Relaxed structures: Cmce LaOS(201) on P63/mmc LiO(10-12)

1 cell of LaOS(201) on 2 of LiO(10-12), with [010] along [1-210]; the film is strained by +4.6% and +4.6% in the plane and −4.5% along its normal. The learned potential PET-MAD placed the film on the substrate, for up to three pairs of terminations. DFT then relaxed up to 6 Å on each side of the interface, with the rest of the substrate held and the rest of the film rigid, and the same atoms of each slab alone.

The interface (18 La, 64 Li, 82 O and 18 S atoms), relaxed in r2SCAN+rVV10:
182
Lattice="-6.2009 0 0 -3.1005 -9.2752 0 0 0 50.4" pbc="T T F"
O -6.198 -8.118 6.927
O -3.098 -8.118 6.927
Li -4.643 -4.009 7.152
Li -1.542 -4.009 7.152
O -6.191 -3.04 7.414
O -3.091 -3.04 7.414
Li -4.657 -1.396 7.574
Li -1.556 -1.396 7.574
O -6.203 -0.16 7.687
O -3.103 -0.16 7.687
Li -7.75 -8.326 7.806
Li -4.65 -8.326 7.806
Li -6.197 -6.481 7.846
Li -3.096 -6.481 7.846
O -6.195 -4.374 8.185
O -3.094 -4.374 8.185
O -7.747 -6.6 9.011
O -4.646 -6.6 9.011
Li -6.198 -2.637 9.321
Li -3.098 -2.637 9.321
O -4.648 -1.517 9.661
O -1.548 -1.517 9.661
Li -6.206 -0.054 9.694
Li -3.105 -0.054 9.694
O -7.751 -7.882 9.828
O -4.651 -7.882 9.828
Li -7.755 -4.728 9.784
Li -4.654 -4.728 9.784
Li -6.201 -6.793 10.179
Li -3.1 -6.793 10.179
O -4.649 -2.787 10.508
O -1.548 -2.787 10.508
O -6.199 -5.082 11.125
O -3.099 -5.082 11.125
Li -4.651 -1.076 11.551
Li -1.55 -1.076 11.551
O -6.201 -9.205 11.835
O -3.1 -9.205 11.835
Li -7.751 -7.773 11.916
Li -4.651 -7.773 11.916
Li -6.201 -3.135 11.916
Li -3.1 -3.135 11.916
O -6.201 -6.341 11.996
O -3.1 -6.341 11.996
Li -7.751 -5.195 12.28
Li -4.651 -5.195 12.28
O -6.201 -1.185 12.726
O -3.101 -1.185 12.726
O -4.651 -3.531 13.294
O -1.55 -3.531 13.294
Li -6.201 -8.796 13.74
Li -3.1 -8.796 13.74
O -7.751 -7.651 14.024
O -4.651 -7.651 14.024
Li -6.201 -6.218 14.105
Li -3.1 -6.218 14.105
Li -4.651 -1.581 14.105
Li -1.55 -1.581 14.105
O -7.751 -4.786 14.186
O -4.651 -4.786 14.186
Li -6.201 -3.64 14.47
Li -3.1 -3.64 14.47
O -7.751 -8.906 14.915
O -4.651 -8.906 14.915
O -6.201 -1.976 15.484
O -3.1 -1.976 15.484
Li -7.751 -7.242 15.929
Li -4.651 -7.242 15.929
O -6.201 -6.096 16.213
O -3.1 -6.096 16.213
Li -7.751 -4.664 16.294
Li -4.651 -4.664 16.294
Li -6.201 -0.026 16.294
Li -3.1 -0.026 16.294
O -6.201 -3.232 16.375
O -3.1 -3.232 16.375
Li -4.651 -2.086 16.659
Li -1.55 -2.086 16.659
O -6.201 -7.351 17.105
O -3.1 -7.351 17.105
O -4.651 -0.422 17.673
O -1.55 -0.422 17.673
Li -6.201 -5.687 18.119
Li -3.1 -5.687 18.119
O -4.651 -4.541 18.403
O -1.55 -4.541 18.403
Li -7.751 -7.747 18.483
Li -4.651 -7.747 18.483
Li -6.201 -3.109 18.483
Li -3.1 -3.109 18.483
O -4.651 -1.677 18.564
O -1.55 -1.677 18.564
Li -6.201 -0.531 18.848
Li -3.101 -0.531 18.848
O -7.751 -5.805 19.27
O -4.65 -5.795 19.281
O -6.228 -8.137 19.869
O -3.114 -8.128 19.887
Li -1.554 -4.15 20.246
Li -4.618 -4.134 20.261
O -6.184 -3.015 20.541
O -3.087 -3.01 20.625
Li -1.547 -1.538 20.642
Li -6.223 -6.208 20.673
Li -4.628 -1.507 20.693
Li -3.117 -6.222 20.832
O -6.231 -0.105 20.76
O -3.118 -0.104 20.751
Li -4.675 -8.177 21.027
Li -7.789 -8.222 21.127
O -6.208 -4.283 21.394
O -3.037 -4.28 21.474
O -4.763 -6.54 22.055
O -7.792 -6.573 22.18
Li -6.214 -2.604 22.35
Li -2.929 -2.631 22.532
Li -4.669 -4.67 22.643
Li -7.69 -4.661 22.68
O -1.486 -1.474 22.733
Li -3.011 -0.043 22.742
Li -3.301 -9.194 22.843
O -4.603 -1.347 22.806
O -4.716 -7.765 22.946
O -7.86 -7.82 23.056
O -4.58 -2.782 23.259
Li -6.278 -6.794 23.374
O -1.387 -2.67 23.679
Li -3.268 -7.432 24.301
O -3.678 -9.147 25.012
S -6.067 -4.859 25.044
La -5.561 -1.789 25.102
S -4.48 -5.87 26.036
La -5.17 -9.243 26.611
O -3.765 -1.876 26.747
O -0.787 -1.935 27.016
La -2.194 -3.814 27.064
S -7.58 -7.085 27.197
S -2.849 -8.126 28.308
La -5.247 -2.11 28.672
O -6.771 -4.039 28.896
O -3.678 -3.993 28.886
La -5.289 -5.89 29.136
S -6.001 -9.08 29.506
S -1.378 -0.929 30.428
La -2.168 -4.195 30.744
O -6.88 -6.072 31.011
O -3.76 -6.073 31.011
La -8.368 -7.952 31.279
S -4.476 -1.938 31.587
S -6.055 -2.998 32.534
La -5.269 -6.263 32.846
O -6.758 -8.144 33.114
O -3.678 -8.143 33.114
La -2.17 -0.745 33.382
S -2.961 -4.009 33.696
S -7.579 -5.07 34.635
La -8.369 -8.336 34.95
O -3.78 -0.938 35.217
O -0.66 -0.939 35.218
La -5.268 -2.818 35.485
S -4.476 -6.079 35.794
S -6.055 -7.139 36.74
La -2.168 -1.129 37.052
O -6.778 -3.009 37.32
O -3.658 -3.009 37.32
La -2.17 -4.886 37.588
S -2.961 -8.15 37.902
S -7.618 -9.252 38.852
La -5.297 -3.175 39.185
O -6.879 -5.066 39.398
O -3.753 -5.129 39.456
La -5.267 -6.952 39.614
S -1.475 -0.919 40.006
S -3.005 -2.051 40.944
La -2.206 -5.16 41.227
O -6.779 -7.051 41.411
O -3.632 -7.335 41.705
La -8.168 -9.105 41.787
S -6.175 -3.078 42.1
S -4.76 -4.416 42.903
La -5.404 -7.273 43.206
O -6.928 -8.725 43.551

The strained slab of Cmce LaOS(201) alone (18 La, 18 O and 18 S atoms), relaxed in r2SCAN+rVV10:
54
Lattice="-6.2009 0 0 -3.1005 -9.2752 0 0 0 32" pbc="T T F"
S -6.599 -4.519 6.516
O -0.808 -0.347 6.693
La -5.534 -1.872 6.948
S -5.205 -4.711 8.085
O -3.745 -1.674 8.54
La -2.051 -0.042 8.451
O -0.664 -1.955 8.884
La -1.962 -3.917 9.005
S -7.493 -6.99 9.148
S -2.867 -8.005 10.148
La -5.143 -2.141 10.511
O -3.618 -4.028 10.734
O -6.747 -3.992 10.927
La -5.289 -5.886 11.078
S -5.971 -9.073 11.397
S -1.368 -0.938 12.341
La -2.158 -4.203 12.656
O -6.87 -6.08 12.923
O -3.749 -6.081 12.924
La -8.357 -7.961 13.191
S -4.466 -1.947 13.499
S -6.045 -3.006 14.446
La -5.258 -6.271 14.758
O -6.748 -8.152 15.026
O -3.667 -8.151 15.026
La -2.159 -0.753 15.294
S -2.951 -4.017 15.608
S -7.568 -5.079 16.547
La -8.358 -8.344 16.862
O -3.769 -0.946 17.129
O -0.649 -0.947 17.13
La -5.257 -2.826 17.397
S -4.466 -6.088 17.706
S -6.045 -7.147 18.652
La -2.158 -1.137 18.964
O -6.768 -3.017 19.232
O -3.647 -3.018 19.232
La -2.159 -4.894 19.5
S -2.951 -8.158 19.814
S -7.607 -9.26 20.765
La -5.287 -3.183 21.097
O -6.869 -5.075 21.31
O -3.742 -5.138 21.368
La -5.257 -6.961 21.526
S -1.465 -0.928 21.918
S -2.994 -2.06 22.856
La -2.195 -5.169 23.139
O -6.768 -7.059 23.323
O -3.622 -7.343 23.617
La -8.157 -9.114 23.699
S -6.164 -3.087 24.012
S -4.75 -4.424 24.815
La -5.394 -7.281 25.118
O -6.917 -8.733 25.463

The interface (18 La, 64 Li, 82 O and 18 S atoms), relaxed in r2SCAN+rVV10:
182
Lattice="-6.2009 0 0 -3.1005 -9.2752 0 0 0 50.4" pbc="T T F"
O -7.748 -4.707 6.719
O -4.647 -4.707 6.719
Li -6.262 -6.878 6.93
Li -3.161 -6.878 6.93
Li -6.2 -3.834 6.935
Li -3.099 -3.834 6.935
O -7.8 -5.944 7.589
O -4.699 -5.944 7.589
O -6.186 -8.188 8.261
O -3.086 -8.188 8.261
Li -4.652 -4.292 8.641
Li -1.551 -4.292 8.641
O -6.198 -3.069 8.802
O -3.097 -3.069 8.802
Li -4.662 -1.498 9.007
Li -1.562 -1.498 9.007
O -6.205 -0.236 8.976
O -3.105 -0.236 8.976
Li -6.195 -6.314 9.128
Li -3.094 -6.314 9.128
Li -7.743 -8.313 9.231
Li -4.642 -8.313 9.231
O -6.205 -4.284 9.742
O -3.104 -4.284 9.742
O -7.746 -6.626 10.378
O -4.645 -6.626 10.378
Li -6.202 -2.638 10.752
Li -3.101 -2.638 10.752
O -4.65 -1.504 11.04
O -1.55 -1.504 11.04
Li -6.205 -0.056 11.079
Li -3.104 -0.056 11.079
O -7.75 -7.906 11.204
O -4.649 -7.906 11.204
Li -7.755 -4.7 11.18
Li -4.655 -4.7 11.18
Li -6.199 -6.786 11.532
Li -3.099 -6.786 11.532
O -4.651 -2.74 11.932
O -1.55 -2.74 11.932
O -6.201 -5.086 12.5
O -3.1 -5.086 12.5
Li -4.651 -1.076 12.945
Li -1.55 -1.076 12.945
O -6.201 -9.205 13.23
O -3.1 -9.205 13.23
Li -7.751 -7.773 13.31
Li -4.651 -7.773 13.31
Li -6.201 -3.135 13.31
Li -3.1 -3.135 13.31
O -6.201 -6.341 13.391
O -3.1 -6.341 13.391
Li -7.751 -5.195 13.675
Li -4.651 -5.195 13.675
O -6.201 -1.185 14.121
O -3.101 -1.185 14.121
O -4.651 -3.531 14.689
O -1.55 -3.531 14.689
Li -6.201 -8.796 15.135
Li -3.1 -8.796 15.135
O -7.751 -7.651 15.419
O -4.651 -7.651 15.419
Li -6.201 -6.218 15.5
Li -3.1 -6.218 15.5
Li -4.651 -1.581 15.5
Li -1.55 -1.581 15.5
O -7.751 -4.786 15.58
O -4.651 -4.786 15.58
Li -6.201 -3.64 15.864
Li -3.1 -3.64 15.864
O -7.751 -8.906 16.31
O -4.651 -8.906 16.31
O -6.201 -1.976 16.878
O -3.1 -1.976 16.878
Li -7.751 -7.242 17.324
Li -4.651 -7.242 17.324
O -6.201 -6.096 17.608
O -3.1 -6.096 17.608
Li -7.751 -4.664 17.689
Li -4.651 -4.664 17.689
Li -6.201 -0.026 17.689
Li -3.1 -0.026 17.689
O -6.201 -3.232 17.77
O -3.1 -3.232 17.77
Li -4.651 -2.086 18.054
Li -1.55 -2.086 18.054
O -6.201 -7.351 18.499
O -3.1 -7.351 18.499
O -4.651 -0.422 19.068
O -1.55 -0.422 19.068
Li -6.192 -5.672 19.497
Li -3.103 -5.68 19.497
O -4.641 -4.546 19.822
O -1.552 -4.52 19.78
Li -4.66 -7.785 19.946
Li -7.728 -7.744 19.856
Li -6.221 -3.098 19.895
Li -3.076 -3.098 19.876
O -4.663 -1.675 19.938
O -1.546 -1.678 19.939
Li -3.084 -0.545 20.218
Li -6.225 -0.537 20.274
O -7.756 -5.759 20.668
O -4.641 -5.789 20.71
O -6.172 -8.164 21.254
O -3.166 -8.218 21.356
Li -4.614 -4.088 21.705
Li -1.572 -4.136 21.739
Li -4.624 -1.625 21.932
Li -3.109 -6.257 21.996
Li -6.218 -6.146 21.977
O -6.184 -2.942 22.007
O -3.099 -2.925 22.064
Li -1.567 -1.572 22.119
O -3.101 -0.185 22.07
Li -7.726 -8.352 22.328
O -6.248 -0.189 22.25
Li -4.761 -8.332 22.685
O -6.173 -4.192 22.871
O -3.087 -4.114 23.014
O -7.76 -6.537 23.17
O -4.631 -6.46 23.644
O -7.809 -7.735 24.055
Li -4.701 -4.455 24.063
Li -1.378 -3.54 24.066
Li -6.362 -6.639 24.403
Li -2.929 -6.408 24.436
O -4.719 -7.661 24.585
O -1.147 -1.869 24.933
La -5.872 -0.15 25.173
S -7.319 -5.163 26.204
S -2.586 -6.581 26.703
La -2.334 -1.94 26.847
O -4.007 -0.245 26.86
O -0.965 -0.007 27.117
La -5.505 -7.414 27.325
S -4.558 -4.099 27.39
S -6.005 -2.985 28.485
La -8.534 -9.134 28.84
O -6.944 -7.296 29.147
O -3.925 -7.277 29.22
La -2.396 -5.392 29.403
S -3.097 -2.152 29.753
S -1.553 -1.057 30.674
La -5.444 -7.067 30.99
O -7.036 -5.188 31.257
O -3.955 -5.189 31.257
La -5.443 -3.309 31.525
S -4.651 -0.048 31.833
S -3.13 -8.263 32.78
La -2.343 -4.998 33.092
O -6.954 -3.119 33.36
O -3.833 -3.118 33.36
La -2.345 -1.241 33.627
S -6.237 -7.252 33.942
S -4.654 -6.191 34.88
La -5.444 -2.926 35.196
O -3.955 -1.048 35.463
O -0.835 -1.047 35.464
La -8.543 -8.443 35.731
S -7.752 -5.182 36.039
S -3.13 -4.122 36.986
La -2.344 -0.857 37.298
O -6.934 -8.252 37.566
O -3.853 -8.253 37.566
La -5.446 -6.375 37.834
S -6.237 -3.111 38.148
S -4.693 -2.01 39.098
La -8.573 -8.087 39.431
O -3.954 -6.195 39.644
O -7.029 -6.132 39.702
La -2.342 -4.309 39.86
S -1.65 -1.067 40.252
S -6.281 -9.21 41.19
La -5.482 -6.101 41.473
O -3.854 -4.21 41.657
O -6.908 -3.927 41.951
La -5.242 -2.156 42.033
S -3.25 -8.183 42.346
S -8.036 -6.846 43.149
La -2.479 -3.989 43.452
O -4.003 -2.536 43.797
